Relaxed structures from a DFT study of the reaction O-In(acac)2* + H2O → O-In(OH)(acac)* + Hacac (co-reactant's ligand exchange; following O-H* + In(acac)3 → O-In(acac)2* + Hacac; the grafted In is bonded to two O of the surface) on amorphous InGaZnO4 with 6.9 OH per nm²

They can include metastable forms and reference structures, such as a clean host or a free molecule. Learned potentials proposed many of the starting structures, and made any amorphous part.

A slab (C5Ga12H21In13O58Zn12), relaxed in r2SCAN+rVV10 with the first 49 atoms held:
121
Lattice="10.829 0 0 0.3179 10.7511 0 0 0 30" pbc="T T F"
H 6.159 1.301 6.038
H 9.985 6.903 6
O 6.706 1.677 6.732
H 1.832 8.44 6.737
O 10.09 6.826 6.95
O 8.868 9.608 7.05
H 6.772 5.285 7.134
O 2.513 8.651 7.381
H 3.297 10.146 7.561
Zn 3.717 7.121 7.902
Zn 6.086 3.032 8.03
O 6.423 4.947 7.963
O 2.601 5.678 8.016
In 7.698 0.346 8.124
Zn 0.766 6.134 8.088
Ga 9.493 8.29 8.071
O 3.888 10.652 8.162
O 5.386 7.717 8.442
O 4.489 2.702 9.114
O 0.259 7.92 9.051
O 1.716 3.176 9.243
Zn 1.709 9.127 9.236
Ga 4.83 9.322 9.173
O 7.258 2.042 9.269
In 2.622 1.39 9.402
H 9.552 5.044 9.396
O 10.501 5.272 9.447
O 8.415 7.617 9.45
O 6.345 10.305 9.376
In 3.377 4.463 9.578
In 6.727 6.307 9.645
O 9.246 10.39 9.787
O 0.994 0.127 9.881
O 3.435 8.628 10.243
In 5.629 1.426 10.6
O 8.09 4.944 10.619
O 4.987 5.459 10.582
Ga 10.218 0.599 10.681
O 9.913 2.411 10.734
Zn 8.079 2.971 10.749
In 10.23 7.105 10.838
In 7.68 9.351 10.783
In 0.573 3.853 10.89
O 3.678 0.929 11.12
O 2.184 5.177 11.183
Zn 4.381 7.154 11.381
O 6.286 7.765 11.385
O 6.467 2.804 11.964
Zn 2.419 8.978 11.968
O 0.553 8.517 11.887
O 6.571 0.07 11.979
O 1.528 2.292 12.067
O 10.386 5.544 12.199
Zn 5.671 4.566 12.296
Ga 8.669 4.986 12.431
O 9.948 0.343 12.523
O 8.746 8.312 12.493
Ga 2.892 1.189 12.87
O 3.327 7.331 12.914
Ga 7.08 7.531 13.065
Ga 10.266 9.342 13.1
O 8.891 3.316 13.2
In 2.34 5.431 13.249
O 7.164 5.71 13.202
O 3.066 10.104 13.331
In 10.752 2.185 13.425
In 6.546 1.269 13.606
O 4.278 4.616 13.676
O 4.45 1.659 13.899
Zn 4.117 8.626 14.184
O 0.967 4.029 14.321
O 6.037 8.386 14.286
O 1.615 1.34 14.466
O 1.234 6.582 14.702
Ga 4.711 3.247 14.8
O 10.761 9.606 14.857
O 6.6 2.952 15.036
Ga 8.396 3.422 15.007
O 7.796 10.722 14.995
H 1.736 7.271 15.19
Zn 1.875 10.298 15.192
O 9.721 2.162 15.429
O 9.085 5.085 15.445
Ga 0.179 5.25 15.529
Zn 9.224 0.359 15.725
O 2.824 8.642 15.69
Ga 6.982 9.206 15.662
In 1.472 2.57 16.117
H 4.787 6.139 16.129
O 8.276 7.951 16.069
O 3.576 3.239 16.288
Zn 10.233 8.51 16.367
H 3.237 8.677 16.565
H 3.534 4.059 16.818
Ga 8.633 6.306 16.807
O 5.746 9.58 16.937
O 1.418 0.659 17.022
O 0.691 4.226 17.027
O 10.512 6.71 16.975
H 5.65 10.53 17.057
C 5.05 6.281 17.185
H 5.744 7.112 17.275
O 10.024 10.18 17.4
H 0.601 0.431 17.493
H 5.546 5.376 17.547
O 2.947 5.566 17.951
C 3.802 6.53 17.97
H 9.382 10.151 18.115
O 7.863 5.604 18.246
In 0.853 5.706 18.488
C 3.639 7.75 18.622
H 4.467 8.444 18.551
H 8.57 5.315 18.856
H 2.42 10.295 19.075
C 2.496 8.19 19.31
O 1.413 7.531 19.45
O 10.311 5.064 19.82
C 2.514 9.569 19.892
H 3.461 9.771 20.392
H 10.31 5.607 20.613
H 1.683 9.701 20.58

A slab (C5Ga12H21In13O58Zn12), relaxed in r2SCAN+rVV10 with the first 49 atoms held:
121
Lattice="10.829 0 0 0.3179 10.7511 0 0 0 30" pbc="T T F"
H 6.159 1.301 6.038
H 9.985 6.903 6
O 6.706 1.677 6.732
H 1.832 8.44 6.737
O 10.09 6.826 6.95
O 8.868 9.608 7.05
H 6.772 5.285 7.134
O 2.513 8.651 7.381
H 3.297 10.146 7.561
Zn 3.717 7.121 7.902
Zn 6.086 3.032 8.03
O 6.423 4.947 7.963
O 2.601 5.678 8.016
In 7.698 0.346 8.124
Zn 0.766 6.134 8.088
Ga 9.493 8.29 8.071
O 3.888 10.652 8.162
O 5.386 7.717 8.442
O 4.489 2.702 9.114
O 0.259 7.92 9.051
O 1.716 3.176 9.243
Zn 1.709 9.127 9.236
Ga 4.83 9.322 9.173
O 7.258 2.042 9.269
In 2.622 1.39 9.402
H 9.552 5.044 9.396
O 10.501 5.272 9.447
O 8.415 7.617 9.45
O 6.345 10.305 9.376
In 3.377 4.463 9.578
In 6.727 6.307 9.645
O 9.246 10.39 9.787
O 0.994 0.127 9.881
O 3.435 8.628 10.243
In 5.629 1.426 10.6
O 8.09 4.944 10.619
O 4.987 5.459 10.582
Ga 10.218 0.599 10.681
O 9.913 2.411 10.734
Zn 8.079 2.971 10.749
In 10.23 7.105 10.838
In 7.68 9.351 10.783
In 0.573 3.853 10.89
O 3.678 0.929 11.12
O 2.184 5.177 11.183
Zn 4.381 7.154 11.381
O 6.286 7.765 11.385
O 6.467 2.804 11.964
Zn 2.419 8.978 11.968
O 0.559 8.503 11.896
O 6.578 0.073 11.968
O 1.536 2.308 12.084
O 10.394 5.54 12.203
Zn 5.675 4.576 12.287
Ga 8.678 4.98 12.435
O 9.973 0.334 12.531
O 8.757 8.32 12.474
Ga 2.896 1.191 12.869
O 3.306 7.327 12.912
Ga 7.096 7.544 13.072
Ga 10.28 9.332 13.114
O 8.904 3.28 13.163
O 7.178 5.717 13.21
In 2.311 5.451 13.258
O 3.029 10.114 13.336
In 10.77 2.174 13.435
In 6.551 1.27 13.587
O 4.263 4.618 13.652
O 4.457 1.655 13.886
O 6 8.46 14.203
Zn 4.087 8.629 14.18
O 0.98 4.064 14.37
O 1.637 1.365 14.491
Ga 4.734 3.254 14.758
O 1.196 6.656 14.757
O 10.783 9.597 14.878
O 7.479 0.031 15.004
O 6.609 2.952 15.016
Ga 8.406 3.376 14.961
Zn 1.876 10.319 15.22
H 1.747 7.292 15.261
O 9.74 2.155 15.449
O 9.127 5.023 15.356
Ga 0.19 5.302 15.587
Ga 6.963 9.242 15.582
Zn 9.245 0.338 15.743
O 8.298 7.964 15.68
O 2.873 8.689 15.743
In 1.493 2.626 16.12
O 3.64 3.219 16.28
Zn 10.192 8.433 16.337
Ga 8.389 6.319 16.48
H 3.371 8.778 16.565
H 3.683 4.033 16.796
O 5.797 9.507 16.94
O 1.414 0.727 17.033
O 10.211 6.625 17.044
O 0.934 4.387 17.054
H 5.675 10.446 17.108
O 6.958 5.789 17.402
O 9.908 10.078 17.398
H 7.313 2.99 17.536
H 0.662 0.512 17.6
H 7.282 5.261 18.142
H 9.207 9.989 18.051
H 7.72 1.446 18.329
C 7.682 2.527 18.454
In 0.169 5.4 18.7
O 9.102 4.381 18.771
C 9.01 3.1 18.857
H 6.95 2.757 19.235
H 9.764 1.185 19.326
C 9.998 2.241 19.333
H 2.149 1.424 19.793
O 0.767 6.953 19.794
C 0.403 2.607 19.903
O 0.848 3.794 19.991
H 0.789 0.57 20.534
C 1.289 1.533 20.458
H 1.21 6.646 20.59
H 1.665 1.844 21.433
